Relaxed surfaces of Cu5S3 (P63/mmc)

Miller indices refer to the conventional cell with roughly a = 3.8 Å, c = 21.0 Å. A slab's termination, or an adsorbate's site, needn't be the most stable one. Unless it was free, the lattice is the bulk crystal's, which may come from another functional.

A (0001) slab (10 Cu and 6 S atoms), relaxed in r2SCAN with the first 10 atoms held:
16
Lattice="3.7951 0 0 -1.8976 3.2867 0 0 0 33.0387" pbc="T T F"
Cu 0 0 10.957
S 0 2.191 11.369
Cu 0 2.191 13.727
S 0 0 14.534
Cu 1.898 1.096 15.341
S 1.898 1.096 17.698
Cu 0 0 18.11
Cu 1.898 1.096 19.848
Cu 0 0 21.585
S 1.898 1.096 21.997
S 0 2.191 7.079
Cu 0 0 7.385
Cu 0 2.191 9.216
Cu 1.898 1.096 24.236
Cu 0 2.191 25.425
S 0 0 25.491

A (0001) slab with H added as an adsorbate (30 Cu, 1 H and 18 S atoms), relaxed in r2SCAN with the first 39 atoms held:
49
Lattice="0 6.5733 0 -5.6927 3.2867 0 0 0 33.0387" pbc="T T F"
S 0 0 6.298
S -1.898 3.287 6.298
S -3.795 6.573 6.298
Cu -3.795 2.191 6.364
Cu 0 2.191 6.364
Cu -1.898 5.478 6.364
Cu -1.898 1.096 7.553
Cu -3.795 4.382 7.553
Cu 0 4.382 7.553
S -1.898 1.096 9.791
S -3.795 4.382 9.791
S 0 4.382 9.791
Cu 0 0 10.203
Cu -1.898 3.287 10.203
Cu -3.795 6.573 10.203
Cu -1.898 1.096 11.941
Cu -3.795 4.382 11.941
Cu 0 4.382 11.941
Cu 0 0 13.679
Cu -1.898 3.287 13.679
Cu -3.795 6.573 13.679
S -1.898 1.096 14.091
S -3.795 4.382 14.091
S 0 4.382 14.091
Cu -1.898 1.096 16.448
Cu -3.795 4.382 16.448
Cu 0 4.382 16.448
S 0 0 17.255
S -1.898 3.287 17.255
S -3.795 6.573 17.255
Cu -3.795 2.191 18.062
Cu 0 2.191 18.062
Cu -1.898 5.478 18.062
S -3.795 2.191 20.42
S 0 2.191 20.42
S -1.898 5.478 20.42
Cu 0 0 20.831
Cu -1.898 3.287 20.831
Cu -3.795 6.573 20.831
Cu -4.755 4.937 22.489
Cu -3.949 2.457 22.557
Cu -2.205 5.478 22.557
Cu -0.3 6.648 24.063
Cu -4.009 6.796 24.063
S -0.337 2.386 24.27
Cu -2.288 3.512 24.351
S -2.192 5.686 24.7
S -4.123 8.915 24.7
H -5.668 5.463 25.558

A (0001) slab with H added as an adsorbate (30 Cu, 1 H and 18 S atoms), relaxed in r2SCAN with the first 39 atoms held:
49
Lattice="0 6.5733 0 -5.6927 3.2867 0 0 0 33.0387" pbc="T T F"
S 0 0 6.298
S -1.898 3.287 6.298
S -3.795 6.573 6.298
Cu -3.795 2.191 6.364
Cu 0 2.191 6.364
Cu -1.898 5.478 6.364
Cu -1.898 1.096 7.553
Cu -3.795 4.382 7.553
Cu 0 4.382 7.553
S -1.898 1.096 9.791
S -3.795 4.382 9.791
S 0 4.382 9.791
Cu 0 0 10.203
Cu -1.898 3.287 10.203
Cu -3.795 6.573 10.203
Cu -1.898 1.096 11.941
Cu -3.795 4.382 11.941
Cu 0 4.382 11.941
Cu 0 0 13.679
Cu -1.898 3.287 13.679
Cu -3.795 6.573 13.679
S -1.898 1.096 14.091
S -3.795 4.382 14.091
S 0 4.382 14.091
Cu -1.898 1.096 16.448
Cu -3.795 4.382 16.448
Cu 0 4.382 16.448
S 0 0 17.255
S -1.898 3.287 17.255
S -3.795 6.573 17.255
Cu -3.795 2.191 18.062
Cu 0 2.191 18.062
Cu -1.898 5.478 18.062
S -3.795 2.191 20.42
S 0 2.191 20.42
S -1.898 5.478 20.42
Cu 0 0 20.831
Cu -1.898 3.287 20.831
Cu -3.795 6.573 20.831
Cu 0 2.204 22.577
Cu -3.645 2.418 22.558
Cu -2.048 5.705 22.558
Cu 0 6.494 23.749
Cu -1.954 3.72 24.441
Cu -3.739 7.006 24.441
S -3.809 2.606 24.696
S 0 2.714 24.68
S -1.884 5.893 24.696
H 0 1.51 25.309

A (0001) slab (30 Cu and 18 S atoms), relaxed in r2SCAN with the first 39 atoms held:
48
Lattice="0 6.5733 0 -5.6927 3.2867 0 0 0 33.0387" pbc="T T F"
S 0 0 6.298
S -1.898 3.287 6.298
S -3.795 6.573 6.298
Cu -3.795 2.191 6.364
Cu 0 2.191 6.364
Cu -1.898 5.478 6.364
Cu -1.898 1.096 7.553
Cu -3.795 4.382 7.553
Cu 0 4.382 7.553
S -1.898 1.096 9.791
S -3.795 4.382 9.791
S 0 4.382 9.791
Cu 0 0 10.203
Cu -1.898 3.287 10.203
Cu -3.795 6.573 10.203
Cu -1.898 1.096 11.941
Cu -3.795 4.382 11.941
Cu 0 4.382 11.941
Cu 0 0 13.679
Cu -1.898 3.287 13.679
Cu -3.795 6.573 13.679
S -1.898 1.096 14.091
S -3.795 4.382 14.091
S 0 4.382 14.091
Cu -1.898 1.096 16.448
Cu -3.795 4.382 16.448
Cu 0 4.382 16.448
S 0 0 17.255
S -1.898 3.287 17.255
S -3.795 6.573 17.255
Cu -3.795 2.191 18.062
Cu 0 2.191 18.062
Cu -1.898 5.478 18.062
S -3.795 2.191 20.42
S 0 2.191 20.42
S -1.898 5.478 20.42
Cu 0 0 20.831
Cu -1.898 3.287 20.831
Cu -3.795 6.573 20.831
Cu -3.787 2.192 22.572
Cu -5.668 5.464 22.572
Cu -1.894 5.47 22.572
Cu -5.676 3.277 24.396
Cu -1.88 3.277 24.402
Cu -3.778 6.564 24.396
S -3.778 2.181 24.707
S -5.675 5.468 24.708
S -1.88 5.468 24.707
